Relaxed crystal structures

CdZn3S4 (I-42m), relaxed in r2SCAN:
{"group": "I-42m", "cell": {"a": 5.514, "c": 10.983}, "sites": [["Cd", "2a", 0, 0, 0], ["Zn", "2b", 0, 0, 0.5], ["Zn", "4d", 0, 0.5, 0.25], ["S", "8i", 0.2649, 0.2649, 0.1314]]}

Sr3PbS4 (R-3m), relaxed in r2SCAN:
{"group": "R-3m", "cell": {"a": 4.263, "c": 41.802}, "sites": [["Pb", "3a", 0, 0, 0], ["Sr", "3b", 0, 0, 0.5], ["Sr", "6c", 0, 0, 0.2503], ["S", "6c", 0, 0, 0.1249], ["S", "6c", 0, 0, 0.3753]]}

Sr3SnS4 (I-43m), relaxed in r2SCAN:
{"group": "I-43m", "cell": {"a": 12.005}, "sites": [["Sn", "8c", 0.1242, 0.1242, 0.1242], ["Sr", "24g", 0.3751, 0.3751, 0.1266], ["S", "8c", 0.8767, 0.8767, 0.8767], ["S", "24g", 0.125, 0.125, 0.3737]]}

Ca3PbS4 (I-43m), relaxed in r2SCAN:
{"group": "I-43m", "cell": {"a": 11.553}, "sites": [["Pb", "8c", 0.1259, 0.1259, 0.1259], ["Ca", "24g", 0.3746, 0.3746, 0.1237], ["S", "8c", 0.8659, 0.8659, 0.8659], ["S", "24g", 0.1244, 0.1244, 0.3794]]}

Ca3PbS4 (P21/m), relaxed in r2SCAN:
{"group": "P2_1/m", "cell": {"a": 8.193, "b": 4.074, "c": 11.554, "beta": 90.32}, "sites": [["Pb", "2e", 0.124, 0.25, 0.1265], ["Ca", "2e", 0.1278, 0.25, 0.6234], ["Ca", "2e", 0.6226, 0.25, 0.127], ["Ca", "2e", 0.6239, 0.25, 0.6239], ["S", "2e", 0.1405, 0.25, 0.8661], ["S", "2e", 0.125, 0.25, 0.3792], ["S", "2e", 0.623, 0.25, 0.3767], ["S", "2e", 0.6162, 0.25, 0.8742]]}

Ca3PbS4 (P21/m), relaxed in r2SCAN:
{"group": "P2_1/m", "cell": {"a": 9.996, "b": 4.067, "c": 10.049, "beta": 109.58}, "sites": [["Pb", "2e", 0.1877, 0.25, 0.0623], ["Ca", "2e", 0.6879, 0.25, 0.5611], ["Ca", "2e", 0.4399, 0.25, 0.8098], ["Ca", "2e", 0.9342, 0.25, 0.3173], ["S", "2e", 0.9387, 0.25, 0.7965], ["S", "2e", 0.4408, 0.25, 0.3178], ["S", "2e", 0.1896, 0.25, 0.5624], ["S", "2e", 0.6808, 0.25, 0.0691]]}

Ca3PbS4 (C2/m), relaxed in r2SCAN:
{"group": "C2/m", "cell": {"a": 13.58, "b": 4.072, "c": 14.147, "beta": 100.09}, "sites": [["Pb", "4i", 0.2511, 0, 0.8731], ["Ca", "2a", 0, 0, 0], ["Ca", "2c", 0, 0, 0.5], ["Ca", "4i", 0.5016, 0, 0.7455], ["Ca", "4i", 0.7516, 0, 0.6232], ["S", "4i", 0.385, 0, 0.066], ["S", "4i", 0.8814, 0, 0.8067], ["S", "4i", 0.1249, 0, 0.6818], ["S", "4i", 0.3751, 0, 0.5613]]}
